Relaxed structures from a DFT study of Al on Zn's site in ZnS (F-43m)

They can include metastable forms and reference structures, such as a clean host or a free molecule. Learned potentials proposed many of the starting structures, and made any amorphous part.

The perfect supercell (128 S and 128 Zn atoms), relaxed in HSE06:
256
Lattice="-10.8506 10.8506 10.8506 10.8506 -10.8506 10.8506 10.8506 10.8506 -10.8506" pbc="T T T"
S 9.494 9.494 -9.494
Zn 10.85 8.138 -8.138
Zn 8.137 10.851 -8.138
S 9.494 6.782 -6.781
S 6.781 9.494 -6.781
Zn 5.425 5.425 -5.425
Zn 10.85 5.425 -5.425
Zn 8.137 8.138 -5.425
Zn 5.425 10.851 -5.425
S 4.068 4.069 -4.069
S 9.494 4.069 -4.069
S 14.919 4.069 -4.069
S 6.781 6.782 -4.069
S 12.206 6.782 -4.069
S 4.068 9.494 -4.069
S 9.494 9.494 -4.069
S 6.781 12.207 -4.069
S 4.068 14.92 -4.069
Zn 5.425 2.713 -2.712
Zn 10.85 2.713 -2.712
Zn 16.275 2.713 -2.712
Zn 2.712 5.425 -2.712
Zn 8.137 5.425 -2.712
Zn 13.563 5.425 -2.712
Zn 5.425 8.138 -2.712
Zn 10.85 8.138 -2.712
Zn 2.712 10.851 -2.712
Zn 8.137 10.851 -2.712
Zn 5.425 13.563 -2.712
Zn 2.712 16.276 -2.712
S 4.068 1.356 -1.356
S 9.494 1.356 -1.356
S 14.919 1.356 -1.356
S 1.356 4.069 -1.356
S 6.781 4.069 -1.356
S 12.206 4.069 -1.356
S 4.068 6.782 -1.356
S 9.494 6.782 -1.356
S 1.356 9.494 -1.356
S 6.781 9.494 -1.356
S 4.068 12.207 -1.356
S 1.356 14.92 -1.356
Zn -0.001 0 0
Zn 5.425 0 0
Zn 10.85 0 0
Zn 16.275 0 0
Zn 2.712 2.713 0
Zn 8.137 2.713 0
Zn 13.563 2.713 0
Zn -0.001 5.425 0
Zn 5.425 5.425 0
Zn 10.85 5.425 0
Zn 2.712 8.138 0
Zn 8.137 8.138 0
Zn -0.001 10.851 0
Zn 5.425 10.851 0
Zn 2.712 13.563 0
Zn -0.001 16.276 0
S 4.068 -1.356 1.357
S 9.494 -1.356 1.357
S 14.919 -1.356 1.357
S 1.356 1.356 1.357
S 6.781 1.356 1.357
S 12.206 1.356 1.357
S 17.632 1.356 1.357
S -1.357 4.069 1.357
S 4.068 4.069 1.357
S 9.494 4.069 1.357
S 14.919 4.069 1.357
S 1.356 6.782 1.357
S 6.781 6.782 1.357
S 12.206 6.782 1.357
S -1.357 9.494 1.357
S 4.068 9.494 1.357
S 9.494 9.494 1.357
S 1.356 12.207 1.357
S 6.781 12.207 1.357
S -1.357 14.92 1.357
S 4.068 14.92 1.357
S 1.356 17.632 1.357
Zn 5.425 -2.713 2.713
Zn 10.85 -2.713 2.713
Zn 16.275 -2.713 2.713
Zn 2.712 0 2.713
Zn 8.137 0 2.713
Zn 13.563 0 2.713
Zn -0.001 2.713 2.713
Zn 5.425 2.713 2.713
Zn 10.85 2.713 2.713
Zn 16.275 2.713 2.713
Zn -2.713 5.425 2.713
Zn 2.712 5.425 2.713
Zn 8.137 5.425 2.713
Zn 13.563 5.425 2.713
Zn -0.001 8.138 2.713
Zn 5.425 8.138 2.713
Zn 10.85 8.138 2.713
Zn -2.713 10.851 2.713
Zn 2.712 10.851 2.713
Zn 8.137 10.851 2.713
Zn -0.001 13.563 2.713
Zn 5.425 13.563 2.713
Zn -2.713 16.276 2.713
Zn 2.712 16.276 2.713
S 4.068 -4.069 4.069
S 9.494 -4.069 4.069
S 14.919 -4.069 4.069
S 1.356 -1.356 4.069
S 6.781 -1.356 4.069
S 12.206 -1.356 4.069
S -1.357 1.356 4.069
S 4.068 1.356 4.069
S 9.494 1.356 4.069
S 14.919 1.356 4.069
S -4.07 4.069 4.069
S 1.356 4.069 4.069
S 6.781 4.069 4.069
S 12.206 4.069 4.069
S -1.357 6.782 4.069
S 4.068 6.782 4.069
S 9.494 6.782 4.069
S -4.07 9.494 4.069
S 1.356 9.494 4.069
S 6.781 9.494 4.069
S -1.357 12.207 4.069
S 4.068 12.207 4.069
S -4.07 14.92 4.069
S 1.356 14.92 4.069
Zn 5.425 -5.425 5.426
Zn 10.85 -5.425 5.426
Zn 2.712 -2.713 5.426
Zn 8.137 -2.713 5.426
Zn 13.563 -2.713 5.426
Zn -0.001 0 5.426
Zn 5.425 0 5.426
Zn 10.85 0 5.426
Zn -2.713 2.713 5.426
Zn 2.712 2.713 5.426
Zn 8.137 2.713 5.426
Zn 13.563 2.713 5.426
Zn -5.426 5.425 5.426
Zn -0.001 5.425 5.426
Zn 5.425 5.425 5.426
Zn 10.85 5.425 5.426
Zn -2.713 8.138 5.426
Zn 2.712 8.138 5.426
Zn 8.137 8.138 5.426
Zn -5.426 10.851 5.425
Zn -0.001 10.851 5.426
Zn 5.425 10.851 5.426
Zn -2.713 13.563 5.426
Zn 2.712 13.563 5.426
S 9.494 -6.782 6.782
S 6.781 -4.069 6.782
S 12.206 -4.069 6.782
S 4.068 -1.356 6.782
S 9.494 -1.356 6.782
S 1.356 1.356 6.782
S 6.781 1.356 6.782
S 12.206 1.356 6.782
S -1.357 4.069 6.782
S 4.068 4.069 6.782
S 9.494 4.069 6.782
S -4.07 6.782 6.782
S 1.356 6.782 6.782
S 6.781 6.782 6.782
S 12.206 6.782 6.782
S -6.782 9.494 6.782
S -1.357 9.494 6.782
S 4.068 9.494 6.782
S 9.494 9.494 6.782
S -4.07 12.207 6.782
S 1.356 12.207 6.782
S 6.781 12.207 6.782
Zn 10.85 -8.138 8.138
Zn 8.137 -5.425 8.138
Zn 5.425 -2.713 8.138
Zn 10.85 -2.713 8.138
Zn 2.712 0 8.138
Zn 8.137 0 8.138
Zn -0.001 2.713 8.138
Zn 5.425 2.713 8.138
Zn 10.85 2.713 8.138
Zn -2.713 5.425 8.138
Zn 2.712 5.425 8.138
Zn 8.137 5.425 8.138
Zn -5.426 8.138 8.138
Zn -0.001 8.138 8.138
Zn 5.425 8.138 8.138
Zn 10.85 8.138 8.138
Zn -8.139 10.851 8.138
Zn -2.713 10.851 8.138
Zn 2.712 10.851 8.138
Zn 8.137 10.851 8.138
S 9.494 -9.494 9.495
S 6.781 -6.782 9.495
S 4.068 -4.069 9.495
S 9.494 -4.069 9.494
S 1.356 -1.356 9.495
S 6.781 -1.356 9.495
S -1.357 1.356 9.495
S 4.068 1.356 9.495
S 9.494 1.356 9.495
S -4.07 4.069 9.495
S 1.356 4.069 9.495
S 6.781 4.069 9.495
S -6.782 6.782 9.495
S -1.357 6.782 9.495
S 4.068 6.782 9.495
S 9.494 6.782 9.495
S -9.495 9.494 9.494
S -4.07 9.494 9.495
S 1.356 9.494 9.495
S 6.781 9.494 9.495
Zn 8.137 -8.138 10.851
Zn 5.425 -5.425 10.851
Zn 2.712 -2.713 10.851
Zn 8.137 -2.713 10.851
Zn -0.001 0 10.851
Zn 5.425 0 10.851
Zn -2.713 2.713 10.851
Zn 2.712 2.713 10.851
Zn 8.137 2.713 10.851
Zn -5.426 5.425 10.851
Zn -0.001 5.425 10.851
Zn 5.425 5.425 10.851
Zn -8.139 8.138 10.851
Zn -2.713 8.138 10.851
Zn 2.712 8.138 10.851
Zn 8.137 8.138 10.851
S 6.781 -4.069 12.207
S 4.068 -1.356 12.207
S 1.356 1.356 12.207
S 6.781 1.356 12.207
S -1.357 4.069 12.207
S 4.068 4.069 12.207
S -4.07 6.782 12.207
S 1.356 6.782 12.207
S 6.781 6.782 12.207
Zn 5.425 -2.713 13.564
Zn 2.712 0 13.564
Zn -0.001 2.713 13.564
Zn 5.425 2.713 13.564
Zn -2.713 5.425 13.564
Zn 2.712 5.425 13.564
S 4.068 -4.069 14.92
S 1.356 -1.356 14.92
S -1.357 1.356 14.92
S 4.068 1.356 14.92
S -4.07 4.069 14.92
S 1.356 4.069 14.92
Zn 2.712 -2.713 16.276
Zn -0.001 0 16.276
Zn -2.713 2.713 16.276
Zn 2.712 2.713 16.276
S 1.356 1.356 17.632

A periodic cell (1 Al, 128 S and 127 Zn atoms, charge +1), relaxed in HSE06:
256
Lattice="-10.8506 10.8506 10.8506 10.8506 -10.8506 10.8506 10.8506 10.8506 -10.8506" pbc="T T T"
S 9.535 9.535 -9.536
Zn 10.886 8.118 -8.119
Zn 8.118 10.886 -8.119
S 9.495 6.794 -6.794
S 6.794 9.495 -6.794
Zn 5.428 5.428 -5.428
Zn 10.851 5.427 -5.427
Zn 8.14 8.14 -5.42
Zn 5.426 10.852 -5.427
S 4.069 4.07 -4.07
S 9.493 4.073 -4.073
S 14.922 4.067 -4.067
S 6.783 6.783 -4.072
S 12.205 6.781 -4.068
S 4.073 9.493 -4.073
S 9.493 9.493 -4.064
S 6.781 12.205 -4.068
S 4.067 14.922 -4.067
Zn 5.438 2.721 -2.721
Zn 10.85 2.715 -2.715
Zn 16.27 2.71 -2.71
Zn 2.72 5.438 -2.721
Zn 8.139 5.427 -2.713
Zn 13.563 5.423 -2.711
Zn 5.427 8.139 -2.713
Zn 10.851 8.136 -2.706
Zn 2.715 10.85 -2.715
Zn 8.136 10.852 -2.706
Zn 5.423 13.564 -2.711
Zn 2.71 16.271 -2.71
S 4.077 1.355 -1.355
S 9.495 1.357 -1.358
S 14.914 1.357 -1.357
S 1.355 4.077 -1.355
S 6.782 4.07 -1.355
S 12.205 4.069 -1.358
S 4.069 6.782 -1.355
S 9.493 6.781 -1.355
S 1.357 9.496 -1.358
S 6.781 9.493 -1.355
S 4.069 12.205 -1.358
S 1.357 14.914 -1.357
Al -0.001 0 0
Zn 5.447 0 0
Zn 10.85 0 0
Zn 16.254 0 0
Zn 2.732 2.731 -0.035
Zn 8.144 2.714 -0.001
Zn 13.556 2.714 0.001
Zn 0 5.447 0
Zn 5.424 5.424 -0.001
Zn 10.85 5.425 0
Zn 2.714 8.144 -0.001
Zn 8.135 8.135 0
Zn 0 10.85 0
Zn 5.425 10.85 0
Zn 2.714 13.556 0.001
Zn 0 16.254 0
S 1.315 1.315 1.315
S 4.077 -1.355 1.355
S 9.496 -1.358 1.358
S 14.914 -1.357 1.357
S 6.786 1.357 1.357
S 12.205 1.357 1.357
S 17.624 1.355 1.355
S -1.355 4.077 1.355
S 4.056 4.057 1.355
S 9.495 4.069 1.357
S 14.919 4.07 1.355
S 1.357 6.786 1.357
S 6.777 6.777 1.357
S 12.208 6.781 1.355
S -1.358 9.496 1.358
S 4.069 9.496 1.357
S 9.493 9.493 1.355
S 1.357 12.205 1.357
S 6.781 12.208 1.355
S -1.357 14.915 1.357
S 4.069 14.919 1.355
S 1.355 17.624 1.355
Zn 5.438 -2.721 2.721
Zn 10.85 -2.715 2.715
Zn 16.27 -2.71 2.71
Zn 2.732 -0.035 2.732
Zn 8.144 -0.001 2.714
Zn 13.556 0.001 2.714
Zn -0.036 2.732 2.732
Zn 5.43 2.71 2.71
Zn 10.851 2.715 2.715
Zn 16.263 2.721 2.721
Zn -2.721 5.438 2.721
Zn 2.71 5.43 2.71
Zn 8.137 5.423 2.711
Zn 13.561 5.428 2.713
Zn -0.001 8.144 2.714
Zn 5.423 8.137 2.711
Zn 10.849 8.136 2.706
Zn -2.716 10.85 2.715
Zn 8.136 10.849 2.706
Zn 2.715 10.851 2.715
Zn 0.001 13.556 2.714
Zn 5.427 13.561 2.713
Zn -2.711 16.27 2.71
Zn 2.721 16.263 2.721
S 4.069 -4.07 4.07
S 9.493 -4.073 4.073
S 14.922 -4.067 4.067
S 1.355 -1.355 4.077
S 6.782 -1.355 4.07
S 12.205 -1.358 4.07
S -1.355 1.355 4.077
S 4.057 1.355 4.057
S 9.495 1.357 4.07
S 14.918 1.355 4.07
S -4.07 4.069 4.07
S 1.355 4.057 4.057
S 6.778 4.067 4.067
S 12.208 4.073 4.073
S -1.355 6.782 4.07
S 4.067 6.779 4.067
S 9.495 6.781 4.068
S -4.074 9.493 4.073
S 1.357 9.496 4.07
S 6.78 9.495 4.068
S -1.358 12.205 4.069
S 4.073 12.208 4.073
S -4.067 14.922 4.067
S 1.355 14.919 4.07
Zn 5.428 -5.428 5.428
Zn 10.851 -5.427 5.427
Zn 2.721 -2.721 5.438
Zn 8.139 -2.713 5.427
Zn 13.563 -2.711 5.423
Zn 0 0 5.447
Zn 5.424 -0.001 5.424
Zn 10.85 0 5.425
Zn -2.721 2.721 5.438
Zn 2.71 2.71 5.431
Zn 8.137 2.711 5.423
Zn 13.561 2.713 5.428
Zn -5.429 5.428 5.428
Zn -0.002 5.424 5.424
Zn 5.422 5.422 5.422
Zn 10.849 5.427 5.427
Zn -2.713 8.139 5.428
Zn 2.71 8.138 5.423
Zn 8.129 8.129 5.413
Zn 5.426 10.85 5.426
Zn -5.427 10.851 5.427
Zn 0 10.851 5.425
Zn -2.711 13.563 5.423
Zn 2.713 13.562 5.427
S 9.494 -6.794 6.793
S 6.783 -4.072 6.783
S 12.205 -4.068 6.781
S 4.069 -1.355 6.782
S 9.493 -1.355 6.781
S 1.357 1.357 6.786
S 6.777 1.357 6.777
S 12.208 1.355 6.781
S -1.355 4.069 6.782
S 4.067 4.067 6.779
S 9.495 4.068 6.781
S -4.072 6.783 6.783
S 1.357 6.777 6.777
S 6.78 6.781 6.781
S 12.206 6.794 6.794
S -6.794 9.495 6.794
S -1.355 9.493 6.781
S 4.068 9.495 6.781
S 9.495 9.496 6.773
S -4.069 12.205 6.781
S 1.355 12.208 6.781
S 6.793 12.206 6.793
Zn 10.885 -8.119 8.118
Zn 8.14 -5.42 8.14
Zn 5.427 -2.713 8.14
Zn 10.852 -2.706 8.136
Zn 2.714 -0.001 8.145
Zn 8.135 0 8.135
Zn -0.002 2.714 8.145
Zn 5.423 2.711 8.137
Zn 10.849 2.706 8.136
Zn -2.713 5.427 8.139
Zn 2.711 5.423 8.138
Zn 8.129 5.412 8.129
Zn -5.42 8.14 8.14
Zn 0 8.135 8.135
Zn 5.412 8.129 8.129
Zn 10.815 8.119 8.119
Zn 2.706 10.849 8.136
Zn 8.118 10.816 8.119
Zn -8.119 10.886 8.119
Zn -2.707 10.852 8.136
S 9.535 -9.535 9.535
S 6.793 -6.794 9.495
S 4.073 -4.074 9.493
S 9.493 -4.064 9.493
S 1.357 -1.358 9.496
S 6.781 -1.355 9.493
S -1.358 1.357 9.496
S 4.069 1.357 9.496
S 9.493 1.355 9.493
S -4.074 4.073 9.493
S 1.357 4.069 9.496
S 6.78 4.068 9.495
S -6.794 6.794 9.495
S -1.355 6.781 9.493
S 4.068 6.781 9.496
S 9.495 6.773 9.495
S -9.536 9.535 9.535
S -4.065 9.493 9.494
S 1.354 9.493 9.493
S 6.773 9.495 9.495
Zn 2.715 -2.716 10.85
Zn -2.716 2.715 10.85
Zn 8.136 2.706 10.849
Zn 5.426 5.426 10.85
Zn 2.706 8.136 10.849
Zn 8.119 8.119 10.815
Zn 8.118 -8.119 10.886
Zn 5.426 -5.427 10.852
Zn 8.136 -2.706 10.852
Zn 0 0 10.851
Zn 5.425 0 10.851
Zn 2.715 2.715 10.851
Zn -5.427 5.426 10.852
Zn 0 5.425 10.851
Zn -8.119 8.119 10.886
Zn -2.706 8.136 10.852
S 6.78 -4.068 12.206
S 4.069 -1.358 12.206
S 1.357 1.357 12.205
S 6.781 1.355 12.208
S -1.358 4.069 12.206
S 4.073 4.073 12.208
S -4.069 6.781 12.205
S 1.355 6.781 12.208
S 6.794 6.794 12.206
Zn 5.423 -2.711 13.564
Zn 2.714 0.001 13.557
Zn 0.001 2.714 13.557
Zn 5.427 2.713 13.562
Zn -2.711 5.423 13.563
Zn 2.713 5.427 13.562
S 4.067 -4.067 14.922
S 1.357 -1.357 14.915
S -1.357 1.357 14.915
S 4.069 1.355 14.919
S -4.067 4.067 14.922
S 1.355 4.07 14.919
Zn 2.71 -2.711 16.271
Zn -0.001 0 16.254
Zn -2.711 2.71 16.27
Zn 2.721 2.721 16.263
S 1.355 1.355 17.624

The perfect supercell (128 S and 128 Zn atoms), relaxed in DD-r2SCAN (18.4% exact exchange):
256
Lattice="-10.7866 10.7866 10.7866 10.7866 -10.7866 10.7866 10.7866 10.7866 -10.7866" pbc="T T T"
S 9.438 9.438 -9.438
Zn 10.786 8.09 -8.09
Zn 8.089 10.787 -8.09
S 9.438 6.742 -6.741
S 6.741 9.438 -6.741
Zn 5.393 5.393 -5.393
Zn 10.786 5.393 -5.393
Zn 8.089 8.09 -5.393
Zn 5.393 10.787 -5.393
S 4.044 4.045 -4.045
S 9.438 4.045 -4.045
S 14.831 4.045 -4.045
S 6.741 6.742 -4.045
S 12.134 6.742 -4.045
S 4.044 9.438 -4.045
S 9.438 9.438 -4.045
S 6.741 12.135 -4.045
S 4.044 14.832 -4.045
Zn 5.393 2.697 -2.696
Zn 10.786 2.697 -2.696
Zn 16.179 2.697 -2.696
Zn 2.696 5.393 -2.696
Zn 8.089 5.393 -2.696
Zn 13.483 5.393 -2.696
Zn 5.393 8.09 -2.697
Zn 10.786 8.09 -2.696
Zn 2.696 10.787 -2.696
Zn 8.089 10.787 -2.696
Zn 5.393 13.483 -2.696
Zn 2.696 16.18 -2.696
S 4.044 1.348 -1.348
S 9.438 1.348 -1.348
S 14.831 1.348 -1.348
S 1.348 4.045 -1.348
S 6.741 4.045 -1.348
S 12.134 4.045 -1.348
S 4.044 6.742 -1.348
S 9.438 6.742 -1.348
S 1.348 9.438 -1.348
S 6.741 9.438 -1.348
S 4.044 12.135 -1.348
S 1.348 14.832 -1.348
Zn -0.001 0 0
Zn 5.393 0 0
Zn 10.786 0 0
Zn 16.179 0 0
Zn 2.696 2.697 0
Zn 8.089 2.697 0
Zn 13.483 2.697 0
Zn -0.001 5.393 0
Zn 5.393 5.393 0
Zn 10.786 5.393 0
Zn 2.696 8.09 0
Zn 8.089 8.09 0
Zn -0.001 10.787 0
Zn 5.393 10.787 0
Zn 2.696 13.483 0
Zn -0.001 16.18 0
S 4.044 -1.348 1.348
S 9.438 -1.348 1.349
S 14.831 -1.348 1.349
S 1.348 1.348 1.348
S 6.741 1.348 1.348
S 12.134 1.348 1.349
S 17.528 1.348 1.349
S -1.349 4.045 1.349
S 4.044 4.045 1.348
S 9.438 4.045 1.349
S 14.831 4.045 1.349
S 1.348 6.742 1.349
S 6.741 6.742 1.349
S 12.134 6.742 1.349
S -1.349 9.438 1.349
S 4.044 9.438 1.349
S 9.438 9.438 1.349
S 1.348 12.135 1.349
S 6.741 12.135 1.349
S -1.349 14.832 1.349
S 4.044 14.832 1.349
S 1.348 17.528 1.349
Zn 5.393 -2.697 2.697
Zn 10.786 -2.697 2.697
Zn 16.179 -2.697 2.697
Zn 2.696 0 2.697
Zn 8.089 0 2.697
Zn 13.483 0 2.697
Zn 0 2.697 2.697
Zn 5.393 2.697 2.697
Zn 10.786 2.697 2.697
Zn 16.179 2.697 2.697
Zn -2.697 5.393 2.697
Zn 2.696 5.393 2.697
Zn 8.089 5.393 2.697
Zn 13.483 5.393 2.697
Zn -0.001 8.09 2.697
Zn 5.393 8.09 2.697
Zn 10.786 8.09 2.697
Zn -2.697 10.787 2.697
Zn 2.696 10.787 2.697
Zn 8.089 10.787 2.697
Zn -0.001 13.483 2.697
Zn 5.393 13.483 2.697
Zn -2.697 16.18 2.697
Zn 2.696 16.18 2.697
S 4.044 -4.045 4.045
S 9.438 -4.045 4.045
S 14.831 -4.045 4.045
S 1.348 -1.348 4.045
S 6.741 -1.348 4.045
S 12.134 -1.348 4.045
S -1.349 1.348 4.045
S 4.044 1.348 4.045
S 9.438 1.348 4.045
S 14.831 1.348 4.045
S -4.046 4.045 4.045
S 1.348 4.045 4.045
S 6.741 4.045 4.045
S 12.134 4.045 4.045
S -1.349 6.742 4.045
S 4.044 6.742 4.045
S 9.438 6.742 4.045
S -4.046 9.438 4.045
S 1.348 9.438 4.045
S 6.741 9.438 4.045
S -1.349 12.135 4.045
S 4.044 12.135 4.045
S -4.046 14.832 4.045
S 1.348 14.832 4.045
Zn 5.393 -5.393 5.394
Zn 10.786 -5.393 5.393
Zn 2.696 -2.697 5.394
Zn 8.089 -2.697 5.393
Zn 13.483 -2.697 5.394
Zn -0.001 0 5.394
Zn 5.393 0 5.394
Zn 10.786 0 5.394
Zn -2.697 2.697 5.394
Zn 2.696 2.697 5.394
Zn 8.089 2.697 5.394
Zn 13.483 2.697 5.394
Zn -5.394 5.393 5.394
Zn -0.001 5.393 5.394
Zn 5.393 5.393 5.393
Zn 10.786 5.393 5.393
Zn -2.697 8.09 5.394
Zn 2.696 8.09 5.394
Zn 8.089 8.09 5.393
Zn -5.394 10.787 5.393
Zn -0.001 10.787 5.394
Zn 5.393 10.787 5.394
Zn -2.697 13.483 5.394
Zn 2.696 13.483 5.394
S 9.438 -6.742 6.742
S 6.741 -4.045 6.742
S 12.134 -4.045 6.742
S 4.044 -1.348 6.742
S 9.438 -1.348 6.742
S 1.348 1.348 6.742
S 6.741 1.348 6.742
S 12.134 1.348 6.742
S -1.349 4.045 6.742
S 4.044 4.045 6.742
S 9.438 4.045 6.742
S -4.046 6.742 6.742
S 1.348 6.742 6.742
S 6.741 6.742 6.742
S 12.134 6.742 6.742
S -6.742 9.438 6.742
S -1.349 9.438 6.742
S 4.044 9.438 6.742
S 9.438 9.438 6.742
S -4.046 12.135 6.742
S 1.348 12.135 6.742
S 6.741 12.135 6.742
Zn 10.786 -8.09 8.09
Zn 8.089 -5.393 8.09
Zn 5.393 -2.697 8.09
Zn 10.786 -2.697 8.09
Zn 2.696 0 8.09
Zn 8.089 0 8.09
Zn -0.001 2.697 8.09
Zn 5.393 2.697 8.09
Zn 10.786 2.697 8.09
Zn -2.697 5.393 8.09
Zn 2.696 5.393 8.09
Zn 8.089 5.393 8.09
Zn -5.394 8.09 8.09
Zn -0.001 8.09 8.09
Zn 5.393 8.09 8.09
Zn 10.786 8.09 8.09
Zn -8.09 10.787 8.09
Zn -2.697 10.787 8.09
Zn 2.696 10.787 8.09
Zn 8.089 10.787 8.09
S 9.438 -9.438 9.439
S 6.741 -6.742 9.438
S 4.044 -4.045 9.439
S 9.438 -4.045 9.438
S 1.348 -1.348 9.439
S 6.741 -1.348 9.439
S -1.349 1.348 9.439
S 4.044 1.348 9.439
S 9.438 1.348 9.439
S -4.046 4.045 9.439
S 1.348 4.045 9.439
S 6.741 4.045 9.439
S -6.742 6.742 9.439
S -1.349 6.742 9.439
S 4.044 6.742 9.439
S 9.438 6.742 9.439
S -9.439 9.438 9.438
S -4.046 9.438 9.439
S 1.348 9.438 9.439
S 6.741 9.438 9.439
Zn 8.089 -8.09 10.787
Zn 5.393 -5.393 10.787
Zn 2.696 -2.697 10.787
Zn 8.089 -2.697 10.787
Zn -0.001 0 10.787
Zn 5.393 0 10.787
Zn -2.697 2.697 10.787
Zn 2.696 2.697 10.787
Zn 8.089 2.697 10.787
Zn -5.394 5.393 10.787
Zn -0.001 5.393 10.787
Zn 5.393 5.393 10.787
Zn -8.091 8.09 10.787
Zn -2.697 8.09 10.787
Zn 2.696 8.09 10.787
Zn 8.089 8.09 10.787
S 6.741 -4.045 12.135
S 4.044 -1.348 12.135
S 1.348 1.348 12.135
S 6.741 1.348 12.135
S -1.349 4.045 12.135
S 4.044 4.045 12.135
S -4.046 6.742 12.135
S 1.348 6.742 12.135
S 6.741 6.742 12.135
Zn 5.393 -2.697 13.484
Zn 2.696 0 13.483
Zn -0.001 2.697 13.483
Zn 5.393 2.697 13.484
Zn -2.697 5.393 13.484
Zn 2.696 5.393 13.484
S 4.044 -4.045 14.832
S 1.348 -1.348 14.832
S -1.349 1.348 14.832
S 4.044 1.348 14.832
S -4.046 4.045 14.832
S 1.348 4.045 14.832
Zn 2.696 -2.697 16.18
Zn -0.001 0 16.18
Zn -2.697 2.697 16.18
Zn 2.696 2.697 16.18
S 1.348 1.348 17.528
